Relaxed structures: Pm-3m ZrRu(110) on Fm-3m Co2FeAl(110)

3 cells of ZrRu(110) on 2 of Co2FeAl(110), with [1-11] along [001]; the film is strained by +0.1% and +0.1% in the plane and +0.0% along its normal. The learned potential PET-MAD placed the film on the substrate, for up to three pairs of terminations. DFT then relaxed up to 6 Å on each side of the interface, with the rest of the substrate held and the rest of the film rigid, and the same atoms of each slab alone.

The interface (12 Al, 24 Co, 12 Fe, 15 Ru and 15 Zr atoms), relaxed in r2SCAN+rVV10:
78
Lattice="0 5.6437 0 -7.9814 0 0 0 0 34.56" pbc="T T F"
Al -5.986 0 6.523
Al -1.995 0 6.523
Co -3.991 1.411 6.523
Co 0 1.411 6.523
Fe -5.986 2.822 6.523
Fe -1.995 2.822 6.523
Co -3.991 4.233 6.523
Co 0 4.233 6.523
Fe -3.991 0 8.519
Fe 0 0 8.519
Co -5.986 1.411 8.519
Co -1.995 1.411 8.519
Al -3.991 2.822 8.519
Al 0 2.822 8.519
Co -5.986 4.233 8.519
Co -1.995 4.233 8.519
Al -5.986 0 10.514
Al -1.995 0 10.514
Co -3.991 1.411 10.514
Co 0 1.411 10.514
Fe -5.986 2.822 10.514
Fe -1.995 2.822 10.514
Co -3.991 4.233 10.514
Co 0 4.233 10.514
Fe -7.98 0.001 12.504
Co -5.985 1.416 12.523
Co -1.992 1.414 12.514
Al -7.981 2.827 12.501
Al -3.991 2.817 12.501
Co -5.986 4.228 12.523
Co -1.998 4.23 12.514
Fe -3.992 5.643 12.504
Al -1.995 0.001 14.485
Co -7.971 1.431 14.507
Co -3.986 1.41 14.52
Fe -5.986 2.821 14.542
Fe -1.995 2.823 14.536
Co -4 4.212 14.508
Co -0.003 4.234 14.519
Al -5.986 5.643 14.494
Fe -7.966 0.038 16.424
Fe -4.008 5.604 16.423
Al -3.979 2.816 16.518
Al -0.007 2.826 16.517
Co -1.992 4.322 16.549
Co -1.995 1.327 16.552
Co -5.97 1.361 16.569
Co -6.001 4.28 16.569
Zr -3.303 0.96 18.82
Zr -5.971 2.812 18.79
Zr -0.656 4.658 18.821
Ru -5.971 5.634 18.841
Ru -0.612 1.838 18.852
Ru -3.342 3.774 18.854
Zr -7.295 0.921 21.11
Ru -4.638 1.879 21.147
Zr -1.979 2.808 21.121
Ru -7.302 3.739 21.146
Zr -4.644 4.698 21.109
Ru -1.979 5.63 21.144
Zr -3.309 0.928 23.417
Ru -0.648 1.868 23.417
Zr -5.969 2.809 23.417
Ru -3.309 3.75 23.417
Zr -0.648 4.69 23.417
Ru -5.969 5.631 23.417
Ru -4.64 1.868 25.735
Ru -7.3 3.75 25.735
Ru -1.98 5.631 25.735
Zr -7.296 0.928 25.754
Zr -1.975 2.809 25.754
Zr -4.636 4.69 25.754
Ru -0.647 1.865 27.82
Ru -3.308 3.746 27.82
Ru -5.968 5.627 27.82
Zr -3.305 0.93 28.066
Zr -5.965 2.811 28.066
Zr -0.644 4.692 28.066

The strained slab of Pm-3m ZrRu(110) alone (15 Ru and 15 Zr atoms), relaxed in r2SCAN+rVV10:
30
Lattice="0 5.6437 0 -7.9814 0 0 0 0 22.4" pbc="T T F"
Zr -3.304 0.926 6.577
Zr -5.966 2.807 6.577
Zr -0.645 4.689 6.576
Ru -0.642 1.869 6.809
Ru -3.301 3.753 6.809
Ru -5.963 5.632 6.809
Zr -7.294 0.927 8.89
Ru -4.634 1.868 8.909
Zr -1.973 2.809 8.89
Ru -7.295 3.749 8.909
Zr -4.634 4.689 8.89
Ru -1.974 5.631 8.91
Zr -3.303 0.927 11.2
Ru -0.643 1.867 11.2
Zr -5.964 2.808 11.2
Ru -3.303 3.749 11.2
Zr -0.643 4.689 11.2
Ru -5.964 5.63 11.2
Zr -7.29 0.927 13.537
Ru -4.634 1.867 13.518
Zr -1.969 2.808 13.537
Ru -7.295 3.749 13.518
Zr -4.63 4.689 13.537
Ru -1.974 5.63 13.518
Ru -0.641 1.864 15.603
Ru -3.302 3.745 15.603
Ru -5.962 5.626 15.603
Zr -3.299 0.929 15.849
Zr -5.959 2.81 15.849
Zr -0.639 4.691 15.849
